Relaxed surfaces of B2BeMg6 (P31m)

Miller indices refer to the conventional cell with roughly a = 5.6 Å, c = 10.9 Å. A slab's termination, or an adsorbate's site, needn't be the most stable one. Unless it was free, the lattice is the bulk crystal's, which may come from another functional.

A (0001) slab (4 B, 2 Be and 12 Mg atoms), relaxed in PBEsol with the first 6 atoms held:
18
Lattice="5.6862 0 0 -2.8431 4.9244 0 0 0 22.6561" pbc="T T F"
Mg 0 0 9.711
Mg 2.843 1.641 9.728
Mg 0 3.283 9.728
Mg 3.802 0 12.312
Mg 0.942 1.631 12.312
Mg -1.901 3.293 12.312
Mg 1.9 0 7.143
Mg -0.95 1.645 7.143
Mg 1.893 3.279 7.143
B 0 0 13.909
B 1.791 0 13.946
B -0.896 1.551 13.946
Be 2.843 1.641 13.908
Be 0 3.283 13.908
B 1.948 3.373 13.946
Mg 3.779 0 15.488
Mg 0.953 1.651 15.488
Mg -1.89 3.273 15.488
